Relaxed surfaces of Zn7As8Sn2Na2 (P42/nmc)

Miller indices refer to the conventional cell with roughly a = 4.1 Å, c = 49.0 Å. A slab's termination, or an adsorbate's site, needn't be the most stable one. Unless it was free, the lattice is the bulk crystal's, which may come from another functional.

A (115) slab (64 As, 16 Na, 16 Sn and 56 Zn atoms), relaxed in r2SCAN+rVV10 with the first 57 atoms held:
152
Lattice="5.8429 0 0 2.9215 51.0522 0 0 0 25.9108" pbc="T T F"
As 4.382 29.114 10.879
As 4.382 39.523 10.939
Sn 5.843 24.557 11.043
Na 1.461 9.79 11.207
As 4.382 20.092 11.234
Zn 2.921 4.927 11.279
Zn 5.843 5.113 11.335
Zn 5.843 15.381 11.352
As 4.382 0.569 11.503
As 4.382 10.686 11.475
Zn 5.843 46.873 11.609
As 7.304 32.007 11.743
As 7.304 42.124 11.715
Zn 2.921 27.312 11.866
Zn 2.921 37.58 11.883
Zn 5.843 37.766 11.939
As 1.461 22.602 11.984
Na 4.382 32.903 12.011
Sn 2.921 18.136 12.175
As 1.461 3.17 12.279
As 1.461 13.579 12.338
Sn 2.921 49.666 12.443
Na 7.304 34.898 12.607
As 4.382 45.2 12.634
Zn 5.843 30.035 12.679
Zn 2.921 30.221 12.734
Zn 2.921 40.489 12.752
As 4.382 25.677 12.902
As 4.382 35.794 12.874
Zn 5.843 20.929 13.009
As 4.382 6.063 13.143
As 4.382 16.18 13.115
Zn 2.921 1.368 13.265
Zn 2.921 11.636 13.283
Zn 5.843 11.822 13.338
Na 1.461 6.959 13.411
As 7.304 47.71 13.383
Sn 5.843 43.244 13.574
As 7.304 28.278 13.679
As 7.304 38.687 13.738
Sn 2.921 23.722 13.843
Na 4.382 8.954 14.006
As 1.461 19.256 14.034
Zn 5.843 4.091 14.079
Zn 2.921 4.277 14.134
Zn 2.921 14.545 14.151
As 1.461 9.85 14.274
As 4.382 50.786 14.302
Zn 2.921 46.037 14.408
As 4.382 31.171 14.543
As 4.382 41.288 14.515
Zn 5.843 26.476 14.665
Zn 5.843 36.744 14.682
Zn 2.921 36.93 14.738
As 4.382 21.766 14.783
Na 7.304 32.067 14.81
Sn 5.843 17.3 14.974
As 4.274 7.716 7.432
Na 1.351 8.631 7.504
As 3.729 18.822 7.465
Zn 2.422 14.652 7.727
As 7.069 40.52 7.816
As 7.947 50.121 7.776
As 6.872 30.116 7.873
Sn 6.573 43.9 7.938
Sn 2.652 24.799 8.017
As 5.034 31.882 8.045
Zn 6.168 13.626 8.116
As 1.902 20.388 8.238
Zn 6.794 22.693 8.216
Zn 2.637 2.574 8.44
Na 4.301 10.659 8.365
Zn 5.607 6.053 8.489
As 1.032 0.817 8.629
Zn 2.999 6.11 8.61
As 1.391 11.505 8.656
Zn 3.239 16.84 8.779
As 4.219 43.002 8.816
As 4.561 23.27 9.146
Na 7.235 33.584 9.082
Zn 7.123 38.578 9.056
Zn 3.25 40.678 9.064
Zn 8.434 48.083 9.074
Zn 3.196 30.58 9.172
As 4.392 3.957 9.3
Sn 5.741 19.016 9.298
Na 4.334 36.9 9.306
As 4.368 14.547 9.409
Zn 6.238 28.325 9.398
Sn 5.98 50.444 9.592
As 7.202 46.019 9.693
Zn 5.907 41.345 9.859
As 1.617 26.35 10.008
Zn 5.974 30.995 10.083
As 7.264 36.513 10.133
Zn 2.863 21.655 10.185
As 1.371 6.81 10.254
As 1.38 17.042 10.305
Zn 2.898 12.703 10.419
Zn 5.921 2.114 10.49
Na 4.363 7.913 10.614
Zn 5.885 12.398 10.556
As 4.446 48.52 10.578
Sn 2.923 44.15 10.767
As 4.338 2.359 15.045
As 4.214 12.77 15.172
Sn 5.844 48.759 15.252
Na 4.367 33.938 15.408
As 7.366 44.39 15.438
Zn 5.875 29.466 15.47
Zn 5.922 39.746 15.53
Zn 2.899 29.177 15.589
As 7.237 24.818 15.687
Zn 5.813 10.879 15.816
As 7.216 35.05 15.764
As 1.409 5.363 15.877
Zn 2.961 20.101 15.888
As 1.574 15.438 15.991
Zn 0.047 0.538 16.139
As 4.277 46.893 16.327
Sn 3.057 42.466 16.425
Zn 2.868 11.135 16.543
Zn 6.142 13.489 16.633
As 4.386 27.364 16.585
Na 4.33 5.048 16.672
Sn 5.906 22.739 16.725
As 4.395 37.903 16.715
Zn 3.237 1.19 16.934
As 4.636 18.507 16.939
Zn 5.51 44.829 16.943
Zn 1.278 3.301 16.959
Na 1.336 8.309 16.976
Zn 3.381 25.022 17.067
As 7.139 49.924 17.193
As 7.239 30.367 17.351
Zn 3.002 35.746 17.408
As 6.876 41.041 17.39
Zn 5.609 35.806 17.529
Zn 2.64 39.285 17.575
As 4.749 9.864 17.721
Sn 2.4 17.417 17.736
Na 4.301 31.183 17.663
As 2.127 21.462 17.838
Zn 6.218 28.23 17.884
As 0.78 11.562 18.104
Sn 3.651 49.027 18.074
As 1.214 1.351 18.184
As 5.025 42.79 18.24
Zn 2.401 27.063 18.253
As 3.848 23.126 18.45
Na 7.197 33.223 18.509
As 4.278 34.144 18.586

A (114) slab (64 As, 16 Na, 16 Sn and 56 Zn atoms), relaxed in r2SCAN+rVV10 with the first 52 atoms held:
152
Lattice="5.8429 0 0 0 50.2943 0 0 0 26.0348" pbc="T T F"
Sn 2.921 18.918 10.919
Sn 0 44.065 10.919
As 4.382 1.341 11.226
As 4.382 26.489 11.226
As 1.461 14.378 11.337
As 1.461 39.525 11.337
Zn 0 21.753 11.597
Zn 2.921 46.9 11.597
As 1.461 3.981 11.857
As 1.461 29.129 11.857
As 4.382 17.018 11.967
As 4.382 42.165 11.967
Sn 2.921 24.588 12.274
Sn 0 49.735 12.274
Zn 2.921 12.49 12.388
Zn 0 12.679 12.433
Zn 0 37.638 12.388
Zn 2.921 37.826 12.433
As 4.382 6.918 12.558
As 4.382 32.065 12.558
As 1.461 20.14 12.713
As 1.461 45.287 12.713
Na 1.461 7.828 12.776
Na 1.461 32.975 12.776
Zn 2.921 2.237 12.942
Zn 0 27.384 12.942
Zn 2.921 15.443 13.093
Zn 0 40.591 13.093
Na 4.382 9.853 13.259
As 4.382 22.688 13.322
Na 4.382 35 13.259
As 4.382 47.835 13.322
As 1.461 10.762 13.477
As 1.461 35.91 13.477
Zn 0 5.001 13.602
Zn 2.921 5.19 13.647
Zn 2.921 30.148 13.602
Zn 0 30.337 13.647
Sn 0 18.239 13.761
Sn 2.921 43.386 13.761
As 1.461 0.663 14.068
As 1.461 25.81 14.068
As 4.382 13.699 14.178
As 4.382 38.846 14.178
Zn 2.921 21.074 14.438
Zn 0 46.221 14.438
As 4.382 3.303 14.698
As 4.382 28.45 14.698
As 1.461 16.339 14.809
As 1.461 41.486 14.809
Sn 0 23.909 15.115
Sn 2.921 49.056 15.115
Na 4.144 12.597 6.613
Na 4.621 37.744 6.613
As 1.33 12.266 7.609
As 3.653 24.759 7.605
As 1.591 37.413 7.609
As 5.112 49.906 7.605
As 1.026 1.326 8.039
As 1.895 26.473 8.039
As 4.587 15.034 8.217
As 4.177 40.181 8.217
Zn 3.273 6.133 8.389
Sn 0.705 20.48 8.384
Zn 5.491 31.28 8.389
Sn 2.217 45.627 8.384
Zn 0.438 6.078 8.528
Zn 2.841 16.489 8.548
Zn 2.483 31.225 8.528
Zn 0.08 41.636 8.548
As 4.735 4.359 8.628
As 4.029 29.506 8.628
Zn 3.141 22.88 9.02
Zn 5.623 48.027 9.02
Zn 2.522 13.722 9.136
Zn 0.4 38.87 9.136
Zn 5.526 12.903 9.233
As 1.156 17.956 9.226
Zn 3.239 38.05 9.233
As 1.766 43.103 9.226
Sn 3.063 0.127 9.279
As 1.855 7.749 9.307
Sn 5.701 25.274 9.279
As 1.067 32.896 9.307
As 4.328 20.867 9.75
As 4.437 46.014 9.75
Na 4.694 8.656 9.95
Na 4.07 33.803 9.95
Na 1.68 10.785 10.036
Na 1.241 35.932 10.036
Zn 0.435 2.388 10.13
Zn 2.486 27.535 10.13
Zn 5.703 15.966 10.21
Zn 3.061 41.113 10.21
As 1.315 23.403 10.504
As 1.606 48.55 10.504
As 4.464 11.392 10.811
As 4.301 36.539 10.811
Zn 5.266 5.175 10.968
Zn 2.666 5.929 10.955
Zn 3.498 30.322 10.968
Zn 0.256 31.076 10.955
Zn 3.177 11.752 15.08
Zn 0.577 12.506 15.067
Zn 5.587 36.899 15.08
Zn 2.345 37.653 15.067
As 1.379 6.288 15.224
As 1.542 31.435 15.224
As 4.237 19.425 15.531
As 4.528 44.572 15.531
Zn 0.139 1.715 15.825
Zn 2.782 26.862 15.825
Zn 5.408 15.293 15.905
Zn 3.357 40.44 15.905
Na 4.163 6.895 15.999
Na 4.602 32.042 15.999
Na 1.149 9.025 16.085
Na 1.773 34.172 16.085
As 1.406 21.96 16.285
As 1.515 47.107 16.285
As 3.988 9.931 16.728
As 4.776 35.079 16.728
Zn 0.317 4.778 16.802
Sn 2.78 17.553 16.755
As 4.077 24.871 16.809
Zn 2.604 29.925 16.802
Sn 0.141 42.7 16.755
As 4.687 50.018 16.809
Zn 3.321 3.958 16.899
Zn 5.443 29.105 16.899
Zn 0.22 19.948 17.015
Zn 2.702 45.095 17.015
As 1.108 13.321 17.406
As 1.814 38.468 17.406
Zn 3.002 1.192 17.487
Zn 5.405 11.602 17.507
Zn 5.763 26.339 17.487
Zn 3.36 36.75 17.507
Zn 2.57 11.547 17.646
Zn 0.351 36.694 17.646
Sn 3.626 22.347 17.651
Sn 5.138 47.494 17.651
As 1.255 2.646 17.818
As 1.666 27.794 17.818
As 4.817 16.354 17.995
As 3.947 41.501 17.995
As 4.513 5.414 18.425
As 0.731 18.069 18.43
As 4.252 30.562 18.425
As 2.19 43.216 18.43
Na 1.699 5.083 19.422
Na 1.222 30.231 19.422

A (112) slab (64 As, 16 Na, 16 Sn and 56 Zn atoms), relaxed in r2SCAN+rVV10 with the first 54 atoms held:
152
Lattice="5.8429 0 0 0 49.2655 0 0 0 26.3121" pbc="T T F"
As 1.461 16.584 11.138
As 4.382 41.216 11.138
Zn 0 5.056 11.232
Zn 0 29.688 11.232
As 4.382 19.279 11.46
As 1.461 43.911 11.46
Zn 2.921 7.877 11.569
Zn 0 8.07 11.592
Zn 2.921 32.51 11.569
Zn 0 32.703 11.592
As 1.461 22.466 11.84
As 4.382 47.099 11.84
As 1.461 0.434 12.151
As 4.382 25.067 12.151
Zn 2.921 14.83 12.399
Zn 0 15.023 12.422
Zn 2.921 39.463 12.399
Zn 0 39.656 12.422
As 4.382 3.622 12.532
As 1.461 28.254 12.532
Zn 2.921 17.845 12.759
Zn 2.921 42.478 12.759
As 1.461 6.317 12.854
As 4.382 30.95 12.854
Sn 0 20.699 13.1
Sn 0 45.332 13.1
As 4.382 9.314 13.212
As 1.461 33.947 13.212
Na 1.461 10.243 13.323
Na 4.382 34.876 13.323
Zn 2.921 23.593 13.446
Zn 2.921 48.226 13.446
Na 4.382 12.311 13.57
Na 1.461 36.943 13.57
As 1.461 13.239 13.68
As 4.382 37.872 13.68
Sn 0 1.855 13.792
Sn 0 26.488 13.792
As 4.382 16.237 14.039
As 1.461 40.87 14.039
Zn 2.921 4.709 14.133
Zn 2.921 29.342 14.133
As 1.461 18.932 14.36
As 4.382 43.565 14.36
Zn 0 7.531 14.47
Zn 2.921 7.724 14.493
Zn 0 32.164 14.47
Zn 2.921 32.356 14.493
As 4.382 22.12 14.741
As 1.461 46.752 14.741
As 4.382 0.088 15.052
As 1.461 24.721 15.052
Zn 0 14.484 15.3
Zn 0 39.116 15.3
As 4.308 10.072 7.345
Na 1.373 10.982 7.273
As 1.534 34.704 7.345
Na 4.47 35.614 7.273
Na 4.272 13.132 7.565
Na 1.571 37.765 7.565
As 1.31 13.977 7.847
As 4.533 38.61 7.847
Sn 5.357 3.014 7.868
Sn 0.486 27.647 7.868
As 1.943 19.16 8.511
As 3.899 43.793 8.511
Zn 3.021 24.093 8.627
Zn 2.822 48.726 8.627
Zn 5.688 8.689 8.719
As 3.66 17.518 8.693
As 4.639 22.454 8.705
Zn 0.155 33.322 8.719
As 2.183 42.151 8.693
As 1.203 47.087 8.705
Zn 3.008 8.726 8.788
Zn 2.834 33.358 8.788
Zn 3.56 4.77 8.939
Zn 2.283 29.403 8.939
As 4.564 0.87 9.29
Zn 2.747 15.319 9.264
As 1.279 25.503 9.29
Zn 3.096 39.952 9.264
Zn 0.053 15.113 9.508
Zn 5.79 39.745 9.508
As 1.414 3.874 9.569
As 4.428 28.506 9.569
Zn 5.834 18.245 9.749
Zn 0.009 42.878 9.749
As 4.466 6.813 9.82
As 1.377 31.446 9.82
Sn 2.958 21.043 10.136
Sn 2.885 45.676 10.136
As 1.429 9.69 10.363
Na 4.366 10.799 10.419
As 4.414 34.323 10.363
Na 1.477 35.432 10.419
Na 1.453 12.646 10.529
Zn 5.689 23.793 10.485
Na 4.39 37.279 10.529
Zn 0.154 48.425 10.485
As 4.33 13.713 10.779
As 1.513 38.345 10.779
Sn 2.935 2.156 10.903
Sn 2.908 26.789 10.903
Zn 2.863 14.662 15.208
Zn 2.98 39.295 15.208
As 1.528 3.265 15.403
As 4.315 27.898 15.403
Zn 5.601 17.765 15.609
Zn 0.242 42.398 15.609
As 4.482 5.867 15.653
As 1.361 30.5 15.653
As 1.423 9.092 15.999
Sn 2.832 20.479 16.016
As 4.42 33.725 15.999
Sn 3.011 45.112 16.016
Na 4.363 9.592 16.407
Zn 0.054 23.186 16.389
Na 1.48 34.225 16.407
Zn 5.789 47.819 16.389
Na 1.466 11.92 16.518
Na 4.377 36.553 16.518
As 4.402 12.81 16.678
As 1.441 37.443 16.678
Sn 2.965 1.496 16.782
Sn 2.878 26.129 16.782
As 1.428 16.007 16.949
As 4.415 40.64 16.949
Zn 0.225 4.376 17.149
Zn 5.618 29.009 17.149
As 4.432 18.912 17.44
As 1.411 43.545 17.44
Zn 3.125 5.713 17.547
Zn 2.718 30.346 17.547
Zn 1.083 7.427 17.576
Zn 4.76 32.06 17.576
Zn 3.026 14.422 17.835
As 1.6 21.905 17.8
Zn 2.817 39.055 17.835
As 4.243 46.538 17.8
As 0.785 0.41 17.907
Zn 5.411 14.843 17.918
As 5.058 25.043 17.907
Zn 0.432 39.476 17.918
Zn 3.751 16.757 18.072
Zn 2.091 41.389 18.072
As 5.128 2.234 18.191
As 0.715 26.866 18.191
Sn 0.89 19.547 18.687
Sn 4.953 44.179 18.687
As 1.301 5.607 18.99
As 4.542 30.24 18.99

A (113) slab (64 As, 16 Na, 16 Sn and 56 Zn atoms), relaxed in r2SCAN+rVV10 with the first 56 atoms held:
152
Lattice="5.8429 0 0 2.9215 49.6968 0 0 0 26.1663" pbc="T T F"
Zn 5.843 32.572 11.011
Zn 2.921 32.763 11.045
As 7.304 41.288 11.088
As 7.304 25.107 11.157
As 1.461 9.32 11.297
Zn 5.843 17.862 11.343
Sn 2.921 1.839 11.44
Na 4.382 10.24 11.462
As 4.382 43.96 11.567
As 4.382 28.267 11.724
Na 1.461 12.29 11.829
Zn 5.843 4.668 11.947
Sn 2.921 20.691 11.85
As 4.382 13.21 11.994
As 7.304 47.119 12.133
As 7.304 30.939 12.202
Zn 5.843 39.464 12.246
Zn 2.921 39.655 12.28
Zn 2.921 7.466 12.449
Zn 5.843 23.56 12.364
Zn 5.843 7.657 12.483
As 1.461 16.182 12.526
As 1.461 0.001 12.595
As 4.382 33.91 12.735
Zn 5.843 42.452 12.781
Sn 2.921 26.429 12.878
Na 7.304 34.831 12.9
As 4.382 18.854 13.005
As 4.382 3.161 13.161
Na 4.382 36.881 13.267
Sn 2.921 45.282 13.288
Zn 5.843 29.259 13.385
As 7.304 37.801 13.432
As 1.461 5.833 13.64
As 1.461 22.013 13.571
Zn 2.921 14.358 13.683
Zn 5.843 14.549 13.718
Zn 5.843 48.151 13.802
Zn 2.921 32.056 13.886
Zn 5.843 32.247 13.921
As 4.382 24.592 14.033
As 4.382 40.773 13.964
As 4.382 8.804 14.172
Zn 2.921 17.346 14.219
Sn 5.843 1.323 14.316
Na 1.461 9.725 14.337
As 7.304 43.445 14.443
As 7.304 27.752 14.599
Na 4.382 11.775 14.705
Sn 5.843 20.176 14.726
Zn 2.921 4.153 14.823
As 1.461 12.695 14.87
As 4.382 46.604 15.009
As 4.382 30.423 15.078
Zn 2.921 38.949 15.121
Zn 5.843 39.14 15.156
As 2.425 40.564 7.264
Sn 3.543 44.887 7.371
Na 5.272 39.354 7.654
As 1.053 6.816 7.753
Na 1.246 10.453 7.955
As 4.166 42.175 8.081
Sn 5.982 2.772 8.267
Zn 2.697 15.494 8.317
As 4.837 25.095 8.271
Zn 6.614 30.449 8.272
As 4.992 5.363 8.411
As 4.156 9.816 8.43
Zn 6.205 15.996 8.391
As 6.561 23.493 8.369
Zn 2.485 32.378 8.356
Zn 6.006 32.87 8.428
As 6.989 44.356 8.54
Sn 5.28 21.092 8.611
As 1.743 28.342 8.558
Zn 6.582 41.835 8.635
Zn 2.083 17.859 8.803
Na 4.231 12.648 8.926
As 1.337 13.619 8.988
Zn 5.833 48.961 8.951
Zn 2.565 5.519 9.117
As 4.177 47.316 9.104
As 4.374 31.309 9.326
Zn 2.685 8.21 9.446
Zn 5.677 8.236 9.507
Zn 2.894 24.097 9.455
As 4.301 16.74 9.626
Zn 3.115 40.093 9.553
As 4.558 0.774 9.684
As 7.315 34.471 9.741
Sn 5.867 26.95 9.92
Na 4.401 35.358 9.992
Zn 2.827 43.117 9.98
As 1.248 19.627 10.093
As 1.53 3.692 10.323
Na 7.368 37.483 10.354
Sn 5.857 45.785 10.426
Zn 2.643 29.456 10.508
As 4.45 38.305 10.526
As 4.323 22.504 10.678
As 4.449 6.319 10.765
Zn 5.85 14.846 10.827
Zn 2.922 14.964 10.915
Zn 2.955 48.638 10.857
Zn 5.843 7.05 15.251
Zn 2.914 7.169 15.34
Zn 2.887 23.073 15.31
As 4.315 15.695 15.401
As 7.363 49.207 15.488
As 7.236 33.406 15.641
Sn 5.829 25.927 15.741
Zn 3.2 42.255 15.658
As 1.392 18.322 15.844
Na 4.318 34.228 15.812
As 1.673 2.387 16.073
Zn 3.016 28.595 16.186
Na 7.285 36.354 16.174
Sn 5.819 44.762 16.247
As 4.371 37.24 16.425
As 4.464 5.275 16.54
As 4.206 21.241 16.482
Zn 2.728 31.619 16.614
Zn 3.087 13.778 16.659
Zn 6.079 13.805 16.72
Zn 2.949 47.614 16.712
As 7.312 40.402 16.84
Zn 6.2 16.496 17.049
As 1.666 24.395 17.063
As 1.584 8.395 17.178
Na 4.533 9.366 17.24
Zn 5.853 22.751 17.215
Zn 0.838 4.156 17.363
Zn 5.104 29.876 17.531
Sn 3.484 0.923 17.555
As 4.697 27.355 17.627
As 4.1 43.369 17.608
As 4.609 12.199 17.737
Zn 5.68 38.842 17.738
Zn 2.559 6.018 17.775
Zn 6.068 6.52 17.849
As 3.772 16.652 17.756
Zn 3.358 39.333 17.811
As 5.125 48.219 17.798
Sn 2.782 19.243 17.9
Zn 5.071 41.262 17.894
As 6.849 46.616 17.896
As 7.52 29.536 18.085
Na 1.676 11.562 18.211
As 1.868 15.199 18.413
Na 6.413 32.358 18.512
Sn 2.3 26.824 18.795
As 3.418 31.147 18.902
